Relaxed structures from a DFT study of a vacancy of Mo in free-standing monolayer 2H-MoSe2

They can include metastable forms and reference structures, such as a clean host or a free molecule. Learned potentials proposed many of the starting structures, and made any amorphous part.

A slab (Mo35Se72, charge +2, net moment 2 μB), relaxed in r2SCAN+rVV10:
107
Lattice="19.822 0 0 -9.911 17.1663 0 0 0 19" pbc="T T F"
Se 6.605 1.912 7.844
Se 9.909 1.913 7.838
Se 13.212 1.915 7.837
Se 16.529 1.906 7.838
Se -1.655 4.797 7.843
Se 1.651 4.788 7.845
Se 4.957 4.765 7.845
Se 8.26 4.769 7.842
Se 11.56 4.771 7.841
Se 14.862 4.77 7.844
Se -3.309 7.631 7.848
Se -0.002 7.636 7.846
Se 3.305 7.629 7.844
Se 6.61 7.624 7.839
Se 9.912 7.626 7.841
Se 13.211 7.627 7.844
Se -4.955 10.484 7.846
Se -1.654 10.488 7.845
Se 1.649 10.488 7.841
Se 4.952 10.482 7.837
Se 8.263 10.483 7.837
Se 11.562 10.484 7.843
Se -6.582 13.332 7.838
Se -3.298 13.346 7.843
Se -0.003 13.349 7.84
Se 3.292 13.344 7.833
Se 6.581 13.33 7.82
Se 9.914 13.36 7.834
Se -4.938 16.202 7.841
Se -1.65 16.214 7.841
Se 1.643 16.214 7.836
Se 4.926 16.201 7.82
Se 8.223 16.191 7.849
Se -0.006 1.883 7.939
Se 3.285 1.897 7.857
Se -8.273 16.212 7.922
Mo 6.613 0.006 9.503
Mo 9.91 0.006 9.498
Mo 13.207 0.006 9.493
Mo -1.655 2.9 9.506
Mo 1.652 2.899 9.521
Mo 4.948 2.856 9.508
Mo 8.259 2.862 9.502
Mo 11.561 2.862 9.499
Mo 14.871 2.857 9.5
Mo -0.001 5.73 9.511
Mo 3.312 5.724 9.507
Mo 6.608 5.721 9.503
Mo 9.91 5.721 9.502
Mo 13.211 5.721 9.504
Mo 16.508 5.724 9.509
Mo -1.655 8.584 9.507
Mo 1.653 8.584 9.504
Mo 4.961 8.579 9.5
Mo 8.26 8.581 9.5
Mo 11.56 8.581 9.504
Mo 14.86 8.579 9.507
Mo -3.304 11.441 9.505
Mo -0.001 11.444 9.502
Mo 3.303 11.441 9.497
Mo 6.609 11.435 9.493
Mo 13.212 11.434 9.506
Mo 9.91 11.45 9.498
Mo -8.226 14.283 9.498
Mo -4.948 14.3 9.506
Mo -1.651 14.305 9.502
Mo 1.649 14.306 9.496
Mo 4.947 14.3 9.489
Mo 8.226 14.284 9.482
Mo -6.574 17.146 9.517
Mo 6.573 17.148 9.486
Se 8.29 16.231 11.048
Se 0.002 1.935 11.136
Se -8.244 16.208 11.118
Se 3.297 1.902 11.174
Se 6.611 1.911 11.164
Se 9.911 1.911 11.161
Se 13.212 1.908 11.157
Se 16.528 1.895 11.156
Se -1.656 4.794 11.178
Se 1.656 4.802 11.18
Se 4.962 4.769 11.166
Se 8.261 4.769 11.162
Se 11.559 4.767 11.162
Se 14.859 4.764 11.165
Se -3.309 7.633 11.168
Se 0 7.64 11.168
Se 3.309 7.635 11.164
Se 6.611 7.628 11.162
Se 9.908 7.626 11.162
Se 13.208 7.626 11.167
Se -4.955 10.485 11.166
Se -1.651 10.492 11.165
Se 1.653 10.492 11.161
Se 4.956 10.488 11.157
Se 8.26 10.488 11.157
Se 11.555 10.487 11.163
Se -6.588 13.337 11.173
Se -3.295 13.347 11.165
Se 3.298 13.348 11.155
Se 6.588 13.341 11.155
Se 0.002 13.352 11.16
Se 9.906 13.368 11.152
Se -4.924 16.199 11.175
Se -1.645 16.214 11.161
Se 1.649 16.214 11.156
Se 4.934 16.2 11.155

A slab (Mo35Se72, charge +2, net moment 2 μB), relaxed in r2SCAN+rVV10:
107
Lattice="19.822 0 0 -9.911 17.1663 0 0 0 19" pbc="T T F"
Se 3.291 1.895 7.848
Se 6.608 1.909 7.842
Se 9.91 1.91 7.838
Se 13.211 1.912 7.835
Se 16.526 1.903 7.829
Se -1.656 4.801 7.826
Se 1.654 4.793 7.828
Se 4.961 4.764 7.837
Se 8.262 4.767 7.838
Se 11.561 4.769 7.838
Se 14.86 4.769 7.837
Se -3.309 7.634 7.839
Se -0.001 7.639 7.835
Se 3.308 7.632 7.835
Se 6.613 7.625 7.834
Se 9.913 7.625 7.838
Se 13.21 7.627 7.839
Se -4.956 10.486 7.844
Se -1.654 10.491 7.84
Se 1.65 10.49 7.836
Se 4.954 10.484 7.834
Se 8.265 10.485 7.836
Se 11.562 10.486 7.842
Se -6.586 13.337 7.842
Se -3.298 13.347 7.844
Se 3.294 13.345 7.833
Se 6.586 13.334 7.824
Se -0.002 13.351 7.839
Se 9.916 13.365 7.843
Se -4.936 16.2 7.843
Se -1.65 16.213 7.843
Se 1.644 16.213 7.837
Se 4.924 16.198 7.822
Se -0.005 1.92 7.885
Se -8.284 16.224 7.942
Se 8.238 16.201 7.869
Mo 6.614 0.005 9.505
Mo 9.911 0.005 9.5
Mo 13.208 0.005 9.495
Mo -1.653 2.9 9.486
Mo 1.653 2.9 9.501
Mo 4.95 2.857 9.502
Mo 8.26 2.861 9.5
Mo 11.562 2.861 9.498
Mo 14.873 2.856 9.494
Mo 0 5.73 9.495
Mo 3.313 5.724 9.495
Mo 6.609 5.72 9.497
Mo 9.911 5.721 9.499
Mo 13.213 5.72 9.499
Mo 16.509 5.724 9.498
Mo -1.654 8.583 9.499
Mo 1.654 8.584 9.496
Mo 4.962 8.579 9.494
Mo 8.261 8.58 9.496
Mo 11.561 8.58 9.501
Mo 14.86 8.578 9.502
Mo -3.304 11.441 9.503
Mo 0 11.443 9.498
Mo 3.304 11.441 9.494
Mo 6.61 11.434 9.493
Mo 9.911 11.449 9.5
Mo 13.212 11.434 9.506
Mo -8.225 14.283 9.512
Mo -4.948 14.299 9.509
Mo -1.65 14.305 9.502
Mo 1.65 14.305 9.497
Mo 4.948 14.299 9.491
Mo 8.226 14.283 9.494
Mo -6.573 17.147 9.515
Mo 6.573 17.146 9.482
Se 0.005 1.899 11.083
Se 16.535 1.896 11.145
Se -8.231 16.195 11.139
Se 8.278 16.218 11.067
Se 3.294 1.905 11.165
Se 6.61 1.913 11.163
Se 9.912 1.911 11.161
Se 13.215 1.91 11.156
Se -1.653 4.79 11.161
Se 1.655 4.798 11.163
Se 4.96 4.769 11.158
Se 8.261 4.769 11.159
Se 11.561 4.768 11.159
Se 14.862 4.764 11.157
Se -3.307 7.63 11.159
Se 0.001 7.637 11.157
Se 3.309 7.632 11.155
Se 6.611 7.627 11.157
Se 9.909 7.625 11.159
Se 13.21 7.624 11.162
Se -4.954 10.482 11.164
Se -1.65 10.488 11.16
Se 1.654 10.489 11.156
Se 4.955 10.485 11.153
Se 8.26 10.485 11.156
Se 11.557 10.483 11.163
Se -6.583 13.331 11.178
Se -3.293 13.344 11.166
Se 0.003 13.35 11.159
Se 3.298 13.346 11.155
Se 6.584 13.334 11.159
Se 9.907 13.361 11.161
Se -4.925 16.199 11.178
Se -1.644 16.213 11.163
Se 1.65 16.213 11.157
Se 4.937 16.201 11.157

A slab (Mo35Se72, charge +2), relaxed in r2SCAN+rVV10:
107
Lattice="19.822 0 0 -9.911 17.1663 0 0 0 19" pbc="T T F"
Se 9.918 1.907 7.842
Se 13.24 1.901 7.838
Se 16.584 1.882 7.849
Se 4.965 4.766 7.85
Se 8.268 4.758 7.843
Se 11.576 4.755 7.84
Se 14.886 4.752 7.845
Se -3.306 7.638 7.844
Se 3.306 7.642 7.844
Se 6.611 7.613 7.838
Se 9.918 7.607 7.838
Se 13.222 7.61 7.839
Se -0.004 7.655 7.845
Se -4.968 10.493 7.841
Se -1.666 10.504 7.842
Se 1.64 10.499 7.839
Se 4.945 10.475 7.836
Se 8.257 10.457 7.83
Se 11.563 10.466 7.831
Se 3.284 13.345 7.832
Se 6.557 13.288 7.802
Se 9.9 13.32 7.805
Se -6.617 13.357 7.824
Se -3.325 13.365 7.842
Se -0.018 13.362 7.841
Se 8.264 16.099 7.848
Se -4.991 16.223 7.843
Se -1.67 16.224 7.846
Se 1.646 16.215 7.837
Se 4.959 16.191 7.828
Se 0.051 1.949 7.91
Se 3.279 1.927 7.866
Se 6.601 1.913 7.85
Se -1.637 4.802 7.856
Se 1.665 4.821 7.85
Se -8.402 16.278 7.96
Mo 3.278 0.013 9.513
Mo 6.583 0.011 9.508
Mo 9.908 0.003 9.5
Mo 14.907 2.837 9.5
Mo -1.593 2.888 9.51
Mo 4.951 2.862 9.518
Mo 8.264 2.856 9.505
Mo 11.582 2.851 9.5
Mo 1.669 2.951 9.549
Mo -3.304 5.733 9.508
Mo 3.326 5.747 9.509
Mo 6.618 5.716 9.505
Mo 9.923 5.705 9.501
Mo 13.227 5.704 9.502
Mo 0.011 5.76 9.516
Mo -1.66 8.599 9.505
Mo 1.65 8.6 9.504
Mo 4.964 8.578 9.5
Mo 8.262 8.563 9.496
Mo 11.569 8.566 9.496
Mo 14.858 8.582 9.501
Mo 3.296 11.443 9.496
Mo 6.607 11.414 9.491
Mo 9.906 11.426 9.485
Mo 13.19 11.447 9.494
Mo -3.322 11.456 9.5
Mo -0.012 11.455 9.5
Mo 8.208 14.211 9.461
Mo -4.99 14.318 9.5
Mo -1.672 14.317 9.501
Mo 1.644 14.309 9.496
Mo 4.951 14.283 9.486
Mo 11.541 14.27 9.486
Mo 6.643 17.111 9.486
Mo 3.312 17.161 9.492
Se -8.418 16.255 11.035
Se 16.581 1.871 11.147
Se 9.889 13.329 11.147
Se 4.966 16.189 11.144
Se 8.326 16.158 11.053
Se 3.296 1.919 11.191
Se 6.612 1.909 11.171
Se 9.924 1.905 11.162
Se 13.24 1.895 11.156
Se 0.068 2.03 11.198
Se 14.881 4.748 11.162
Se -1.643 4.803 11.171
Se 4.97 4.776 11.172
Se 8.273 4.761 11.165
Se 11.576 4.754 11.162
Se 1.677 4.858 11.193
Se -3.31 7.643 11.165
Se 6.615 7.621 11.163
Se 9.919 7.612 11.157
Se 13.217 7.613 11.161
Se -0.005 7.666 11.171
Se 3.311 7.653 11.166
Se -4.973 10.497 11.155
Se -1.667 10.509 11.161
Se 1.644 10.506 11.162
Se 4.951 10.483 11.156
Se 8.262 10.465 11.152
Se 11.556 10.473 11.152
Se 3.293 13.349 11.154
Se 6.578 13.312 11.16
Se -6.629 13.357 11.164
Se -3.326 13.363 11.158
Se -0.013 13.363 11.157
Se -4.987 16.212 11.171
Se -1.664 16.221 11.16
Se 1.654 16.214 11.156

A slab (Mo35Se72, net moment 2 μB), relaxed in r2SCAN+rVV10:
107
Lattice="19.822 0 0 -9.911 17.1663 0 0 0 19" pbc="T T F"
Se 8.057 16.095 7.723
Se 6.54 13.296 7.846
Se 4.873 16.181 7.846
Se 3.329 1.922 7.941
Se 6.623 1.917 7.914
Se 9.92 1.912 7.896
Se 13.226 1.907 7.88
Se 16.571 1.882 7.875
Se -1.621 4.748 7.915
Se 1.664 4.752 7.923
Se 4.972 4.776 7.914
Se 8.274 4.777 7.9
Se 11.578 4.774 7.892
Se 14.888 4.761 7.893
Se -3.299 7.619 7.907
Se -0.002 7.615 7.91
Se 3.3 7.62 7.902
Se 6.616 7.634 7.896
Se 9.924 7.639 7.893
Se 13.223 7.634 7.898
Se -4.963 10.5 7.907
Se -1.666 10.483 7.904
Se 1.63 10.473 7.895
Se 4.932 10.468 7.881
Se 8.265 10.5 7.88
Se 11.567 10.513 7.894
Se -0.026 13.341 7.895
Se 3.255 13.324 7.87
Se -6.61 13.389 7.916
Se -3.318 13.357 7.911
Se 9.915 13.409 7.877
Se -4.964 16.231 7.923
Se -1.662 16.214 7.902
Se 1.621 16.203 7.881
Se 0.056 1.758 8.047
Se -8.362 16.335 8.049
Mo 14.897 2.84 9.533
Mo 11.581 2.863 9.545
Mo 8.27 8.598 9.546
Mo 3.284 11.431 9.543
Mo 6.586 11.421 9.532
Mo 9.908 11.479 9.535
Mo 1.63 14.295 9.543
Mo 4.909 14.278 9.511
Mo 8.176 14.302 9.476
Mo 6.564 17.096 9.473
Mo 3.273 17.159 9.531
Mo 3.352 0.045 9.621
Mo 6.622 0.008 9.572
Mo 9.907 0 9.552
Mo -1.584 2.83 9.556
Mo 1.714 2.881 9.621
Mo 4.987 2.879 9.585
Mo 8.281 2.871 9.561
Mo -3.291 5.704 9.562
Mo 0.013 5.713 9.576
Mo 3.318 5.731 9.572
Mo 6.627 5.735 9.561
Mo 9.928 5.732 9.552
Mo 13.231 5.719 9.551
Mo -4.955 8.584 9.559
Mo -1.654 8.576 9.564
Mo 1.648 8.575 9.561
Mo 4.953 8.58 9.552
Mo 11.569 8.598 9.552
Mo -3.311 11.446 9.564
Mo -0.014 11.436 9.557
Mo -6.617 11.464 9.562
Mo -4.957 14.321 9.577
Mo -1.66 14.306 9.561
Mo -8.252 14.378 9.559
Se 8.257 16.21 11.045
Se 16.562 1.84 11.163
Se 6.646 1.918 11.23
Se 9.935 1.911 11.209
Se 13.237 1.898 11.193
Se -1.634 4.739 11.222
Se 14.881 4.74 11.205
Se 4.984 4.796 11.23
Se 8.283 4.782 11.215
Se 11.58 4.769 11.206
Se -3.304 7.618 11.217
Se -0.002 7.628 11.225
Se 3.309 7.639 11.222
Se 6.622 7.648 11.209
Se 9.92 7.643 11.206
Se 13.216 7.63 11.21
Se -4.966 10.496 11.217
Se -1.66 10.486 11.219
Se 1.642 10.486 11.212
Se 4.943 10.487 11.203
Se 8.262 10.513 11.194
Se 11.546 10.516 11.206
Se -0.008 13.345 11.212
Se 3.282 13.339 11.195
Se 6.568 13.336 11.167
Se -6.624 13.382 11.224
Se -3.306 13.351 11.225
Se 9.874 13.421 11.166
Se -1.64 16.212 11.222
Se 1.643 16.204 11.203
Se 4.925 16.187 11.166
Se 0.075 1.897 11.256
Se 3.363 1.942 11.277
Se 1.672 4.801 11.253
Se -4.917 16.215 11.254
Se -8.231 16.283 11.256

A slab (Mo35Se72, net moment 4 μB), relaxed in r2SCAN+rVV10:
107
Lattice="19.822 0 0 -9.911 17.1663 0 0 0 19" pbc="T T F"
Se 3.307 1.912 7.841
Se 6.612 1.908 7.843
Se 9.919 1.906 7.842
Se 13.233 1.901 7.844
Se -1.64 4.801 7.829
Se 1.659 4.807 7.826
Se 4.961 4.774 7.843
Se 8.266 4.766 7.843
Se 11.573 4.762 7.844
Se 14.88 4.754 7.843
Se -3.305 7.635 7.843
Se 0 7.647 7.84
Se 3.306 7.64 7.839
Se 6.61 7.627 7.843
Se 9.916 7.624 7.843
Se 13.219 7.622 7.843
Se -4.961 10.494 7.842
Se -1.658 10.497 7.841
Se 1.644 10.494 7.841
Se 4.946 10.482 7.84
Se 8.256 10.482 7.845
Se 11.563 10.485 7.844
Se 3.287 13.341 7.842
Se 6.576 13.323 7.829
Se 9.908 13.344 7.843
Se -6.614 13.36 7.838
Se -3.312 13.355 7.844
Se -0.009 13.353 7.841
Se -4.967 16.212 7.838
Se -1.657 16.214 7.842
Se 1.646 16.21 7.844
Se 4.933 16.184 7.83
Se 0.026 1.91 7.912
Se 16.572 1.875 7.861
Se 8.266 16.182 7.908
Se -8.337 16.255 7.911
Mo 3.315 0.013 9.502
Mo 6.604 -0.001 9.5
Mo 9.908 0 9.5
Mo 14.893 2.845 9.5
Mo -1.607 2.919 9.498
Mo 1.691 2.926 9.499
Mo 4.962 2.866 9.499
Mo 8.267 2.859 9.5
Mo 11.576 2.853 9.5
Mo -3.299 5.725 9.499
Mo 0.005 5.743 9.499
Mo 3.31 5.741 9.499
Mo 6.613 5.722 9.5
Mo 9.918 5.717 9.5
Mo 13.227 5.713 9.5
Mo -4.958 8.584 9.5
Mo -1.654 8.592 9.499
Mo 1.652 8.591 9.5
Mo 4.955 8.582 9.501
Mo 8.262 8.577 9.501
Mo 11.567 8.576 9.501
Mo -6.61 11.447 9.5
Mo -3.309 11.447 9.5
Mo -0.007 11.447 9.5
Mo 3.296 11.438 9.501
Mo 6.593 11.427 9.502
Mo 9.909 11.435 9.502
Mo 8.222 14.237 9.5
Mo -4.966 14.31 9.501
Mo -1.657 14.307 9.5
Mo 1.642 14.301 9.5
Mo 4.938 14.289 9.501
Mo 11.556 14.287 9.503
Mo 6.579 17.096 9.5
Mo 3.303 17.159 9.5
Se 0.029 1.912 11.088
Se 16.572 1.875 11.138
Se 8.272 16.187 11.084
Se -8.333 16.255 11.097
Se 3.307 1.914 11.158
Se 6.612 1.908 11.156
Se 9.919 1.906 11.157
Se 13.233 1.902 11.157
Se -1.639 4.8 11.169
Se 1.659 4.808 11.172
Se 4.961 4.774 11.156
Se 8.266 4.766 11.157
Se 11.573 4.762 11.156
Se 14.881 4.754 11.156
Se -3.305 7.634 11.156
Se 0 7.647 11.158
Se 3.305 7.64 11.161
Se 6.61 7.626 11.158
Se 9.916 7.623 11.158
Se 13.219 7.622 11.158
Se -4.96 10.493 11.158
Se -1.658 10.496 11.159
Se 1.644 10.494 11.159
Se 4.946 10.482 11.162
Se 8.256 10.481 11.158
Se 11.564 10.485 11.157
Se 3.287 13.342 11.16
Se 6.576 13.324 11.174
Se 9.906 13.345 11.16
Se -6.612 13.359 11.164
Se -3.311 13.355 11.156
Se -0.009 13.352 11.159
Se -4.965 16.212 11.164
Se -1.657 16.214 11.157
Se 1.646 16.21 11.157
Se 4.933 16.184 11.17

A slab (Mo35Se72, net moment 2 μB), relaxed in r2SCAN+rVV10:
107
Lattice="19.822 0 0 -9.911 17.1663 0 0 0 19" pbc="T T F"
Se 3.305 1.949 7.839
Se 6.621 1.91 7.849
Se 9.929 1.906 7.842
Se 13.246 1.898 7.843
Se 14.891 4.746 7.845
Se -1.643 4.822 7.841
Se 1.671 4.837 7.837
Se 4.972 4.781 7.844
Se 8.275 4.764 7.843
Se 11.583 4.757 7.844
Se -3.303 7.641 7.842
Se 6.614 7.625 7.841
Se 9.923 7.616 7.842
Se 13.226 7.613 7.842
Se -0.001 7.66 7.84
Se 3.307 7.651 7.837
Se -4.958 10.486 7.84
Se -1.662 10.502 7.839
Se 1.638 10.497 7.84
Se 4.938 10.475 7.836
Se 8.255 10.467 7.84
Se 11.569 10.476 7.846
Se -6.601 13.344 7.805
Se 3.274 13.336 7.836
Se 6.552 13.294 7.829
Se 9.879 13.327 7.826
Se -0.016 13.354 7.838
Se 8.174 16.111 7.846
Se -4.947 16.213 7.808
Se -1.651 16.217 7.84
Se 1.64 16.206 7.839
Se 4.915 16.179 7.835
Se 16.6 1.861 7.873
Se 0.039 2.019 7.867
Se -3.321 13.361 7.854
Se -8.537 16.375 8.298
Mo 9.911 0 9.5
Mo 3.441 0.057 9.503
Mo 14.908 2.837 9.501
Mo -1.578 2.934 9.502
Mo 4.971 2.878 9.504
Mo 8.279 2.858 9.501
Mo 11.587 2.851 9.5
Mo 1.694 2.966 9.513
Mo -3.302 5.74 9.503
Mo 6.623 5.724 9.501
Mo 9.928 5.712 9.5
Mo 13.236 5.706 9.501
Mo 0.009 5.768 9.504
Mo 3.326 5.761 9.502
Mo -4.956 8.583 9.501
Mo -1.655 8.602 9.501
Mo 1.651 8.6 9.501
Mo 4.957 8.582 9.5
Mo 8.265 8.568 9.499
Mo 11.575 8.568 9.499
Mo -6.6 11.448 9.499
Mo -3.315 11.444 9.5
Mo 3.289 11.436 9.499
Mo 6.584 11.405 9.498
Mo 9.904 11.422 9.497
Mo -0.013 11.452 9.5
Mo 8.19 14.216 9.492
Mo 11.582 14.158 9.497
Mo -4.993 14.327 9.499
Mo -1.658 14.314 9.5
Mo 1.634 14.299 9.499
Mo 4.92 14.274 9.497
Mo 6.581 17.065 9.501
Mo -3.303 17.158 9.501
Mo 3.289 17.155 9.498
Se -8.539 16.372 10.702
Se 16.599 1.86 11.129
Se -3.321 13.361 11.145
Se 8.179 16.122 11.14
Se 3.31 1.946 11.175
Se 6.624 1.909 11.154
Se 9.93 1.905 11.158
Se 13.246 1.897 11.156
Se 0.046 2.035 11.16
Se 14.89 4.745 11.158
Se -1.643 4.821 11.167
Se 1.675 4.847 11.173
Se 4.974 4.784 11.16
Se 8.276 4.765 11.158
Se 11.582 4.757 11.157
Se -3.304 7.643 11.161
Se 6.614 7.626 11.158
Se 9.922 7.617 11.157
Se 13.225 7.614 11.158
Se -0.001 7.663 11.164
Se 3.308 7.653 11.164
Se -4.959 10.488 11.16
Se -1.662 10.504 11.161
Se 1.638 10.499 11.16
Se 4.938 10.476 11.162
Se 8.256 10.469 11.156
Se 11.568 10.477 11.151
Se -6.603 13.345 11.192
Se 3.276 13.337 11.16
Se 6.556 13.298 11.165
Se 9.877 13.329 11.163
Se -0.016 13.354 11.16
Se -4.946 16.21 11.195
Se -1.649 16.216 11.16
Se 1.641 16.206 11.159
Se 4.913 16.178 11.161

A slab (Mo35Se72, net moment 6 μB), relaxed in r2SCAN+rVV10:
107
Lattice="19.822 0 0 -9.911 17.1663 0 0 0 19" pbc="T T F"
Se 6.6 1.9 7.843
Se 9.909 1.908 7.845
Se 13.22 1.902 7.846
Se -1.644 4.789 7.829
Se 1.641 4.79 7.823
Se 4.946 4.769 7.844
Se 8.259 4.768 7.844
Se 11.562 4.765 7.846
Se 14.87 4.768 7.849
Se -3.306 7.632 7.841
Se -0.004 7.642 7.844
Se 3.303 7.635 7.841
Se 6.604 7.63 7.844
Se 9.908 7.635 7.845
Se 13.216 7.631 7.846
Se -4.954 10.491 7.841
Se -1.65 10.492 7.841
Se 1.646 10.49 7.841
Se 4.946 10.492 7.841
Se 8.257 10.498 7.845
Se 11.561 10.497 7.847
Se -6.587 13.35 7.834
Se -3.296 13.344 7.842
Se 3.293 13.345 7.843
Se 6.584 13.347 7.839
Se -0.002 13.35 7.841
Se -4.942 16.197 7.825
Se -1.647 16.209 7.843
Se 1.646 16.206 7.844
Se 4.936 16.199 7.835
Se -0.002 1.873 7.92
Se 3.285 1.896 7.851
Se 16.534 1.893 7.855
Se 9.907 13.375 7.851
Se -8.293 16.229 7.916
Se 8.29 16.232 7.918
Mo 9.91 -0.001 9.502
Mo -1.664 2.913 9.502
Mo 1.661 2.919 9.5
Mo 4.951 2.86 9.499
Mo 8.252 2.858 9.501
Mo 11.566 2.855 9.503
Mo 14.869 2.859 9.504
Mo -3.295 5.732 9.502
Mo 0.002 5.736 9.501
Mo 3.289 5.731 9.5
Mo 6.605 5.72 9.5
Mo 9.911 5.726 9.501
Mo 13.212 5.722 9.503
Mo -4.952 8.589 9.502
Mo -1.659 8.589 9.501
Mo 1.652 8.588 9.501
Mo 4.952 8.588 9.501
Mo 8.254 8.588 9.501
Mo 11.563 8.585 9.502
Mo -6.598 11.443 9.502
Mo -3.3 11.439 9.501
Mo -0.001 11.446 9.502
Mo 3.293 11.44 9.503
Mo 6.593 11.436 9.503
Mo 9.909 11.453 9.503
Mo -8.226 14.277 9.502
Mo -4.94 14.304 9.501
Mo -1.65 14.301 9.501
Mo 1.646 14.298 9.503
Mo 4.936 14.301 9.504
Mo 8.222 14.283 9.505
Mo -6.559 17.142 9.5
Mo 6.563 17.142 9.505
Mo -3.3 17.154 9.5
Mo 3.291 17.158 9.504
Se 0 1.872 11.082
Se 3.286 1.897 11.147
Se -8.293 16.232 11.083
Se 8.289 16.231 11.095
Se 6.599 1.901 11.156
Se 9.907 1.908 11.159
Se 13.219 1.903 11.162
Se 16.534 1.895 11.154
Se -1.642 4.79 11.175
Se 1.642 4.789 11.177
Se 4.946 4.768 11.154
Se 8.257 4.768 11.157
Se 11.561 4.765 11.159
Se 14.871 4.769 11.157
Se -3.306 7.633 11.162
Se -0.003 7.642 11.158
Se 3.303 7.633 11.159
Se 6.603 7.628 11.157
Se 9.908 7.634 11.159
Se 13.216 7.631 11.158
Se -4.953 10.492 11.162
Se -1.65 10.492 11.161
Se 1.646 10.489 11.162
Se 4.946 10.49 11.163
Se 8.257 10.497 11.159
Se 11.561 10.496 11.158
Se -3.297 13.345 11.16
Se -0.003 13.35 11.163
Se 3.292 13.344 11.164
Se 6.583 13.345 11.169
Se -6.586 13.35 11.169
Se 9.908 13.374 11.155
Se -4.942 16.198 11.176
Se -1.649 16.209 11.16
Se 1.644 16.206 11.162
Se 4.936 16.199 11.176

A slab (Mo35Se72, charge +1, net moment 3 μB), relaxed in r2SCAN+rVV10:
107
Lattice="19.822 0 0 -9.911 17.1663 0 0 0 19" pbc="T T F"
Se 3.325 1.919 7.843
Se 6.622 1.913 7.847
Se 9.917 1.912 7.844
Se 13.22 1.909 7.843
Se 16.545 1.887 7.85
Se -1.641 4.775 7.843
Se 1.66 4.778 7.842
Se 4.968 4.778 7.847
Se 8.269 4.774 7.844
Se 11.569 4.771 7.845
Se 14.872 4.762 7.844
Se -3.305 7.626 7.849
Se -0.001 7.629 7.846
Se 3.305 7.63 7.843
Se 6.615 7.632 7.844
Se 9.916 7.633 7.845
Se 13.215 7.63 7.846
Se -4.96 10.492 7.849
Se -1.658 10.487 7.846
Se 1.643 10.484 7.843
Se 4.946 10.479 7.841
Se 8.264 10.494 7.844
Se 11.56 10.498 7.845
Se -0.011 13.347 7.843
Se 3.279 13.337 7.839
Se 6.56 13.32 7.823
Se -6.596 13.357 7.844
Se -3.304 13.351 7.847
Se -4.944 16.215 7.843
Se -1.651 16.214 7.843
Se 1.636 16.21 7.841
Se 4.905 16.187 7.823
Se 0.023 1.853 7.926
Se 9.907 13.385 7.85
Se 8.194 16.175 7.879
Se -8.295 16.259 7.926
Mo 3.345 0.029 9.513
Mo 6.619 0.005 9.506
Mo 9.908 0.003 9.502
Mo -1.617 2.877 9.504
Mo 1.698 2.882 9.512
Mo 4.972 2.871 9.506
Mo 8.271 2.868 9.504
Mo 11.57 2.862 9.502
Mo 14.881 2.853 9.501
Mo 0.005 5.722 9.507
Mo 3.314 5.73 9.505
Mo 6.619 5.729 9.504
Mo 9.918 5.726 9.503
Mo 13.221 5.721 9.504
Mo 16.519 5.714 9.505
Mo -1.653 8.581 9.505
Mo 1.652 8.58 9.504
Mo 4.957 8.579 9.502
Mo 8.264 8.589 9.502
Mo 11.565 8.589 9.504
Mo 14.863 8.581 9.505
Mo -3.306 11.444 9.505
Mo -0.006 11.44 9.503
Mo 3.294 11.435 9.501
Mo 6.597 11.432 9.499
Mo 13.208 11.449 9.506
Mo 9.911 11.461 9.502
Mo -8.228 14.327 9.505
Mo -4.953 14.309 9.507
Mo -1.655 14.307 9.504
Mo 1.639 14.301 9.501
Mo 4.929 14.29 9.496
Mo 8.188 14.27 9.493
Mo 6.541 17.122 9.493
Mo 3.288 17.164 9.499
Se 0.027 1.878 11.116
Se 16.545 1.881 11.149
Se 9.901 13.388 11.149
Se 8.229 16.195 11.07
Se -8.271 16.252 11.115
Se 3.331 1.923 11.177
Se 6.625 1.914 11.164
Se 9.919 1.911 11.162
Se 13.221 1.907 11.158
Se -1.642 4.774 11.169
Se 1.661 4.784 11.173
Se 4.97 4.78 11.164
Se 8.27 4.775 11.163
Se 11.568 4.77 11.161
Se 14.871 4.759 11.163
Se -3.305 7.626 11.162
Se 0 7.631 11.164
Se 3.307 7.632 11.164
Se 6.615 7.634 11.162
Se 9.915 7.634 11.162
Se 13.214 7.629 11.164
Se -4.959 10.491 11.162
Se -1.656 10.488 11.164
Se 1.645 10.486 11.162
Se 4.947 10.482 11.161
Se 8.262 10.496 11.159
Se 11.557 10.499 11.164
Se -0.008 13.348 11.162
Se 3.282 13.339 11.16
Se 6.563 13.326 11.169
Se -6.598 13.358 11.17
Se -3.302 13.351 11.164
Se -4.937 16.213 11.174
Se -1.648 16.214 11.165
Se 1.64 16.21 11.16
Se 4.911 16.187 11.168
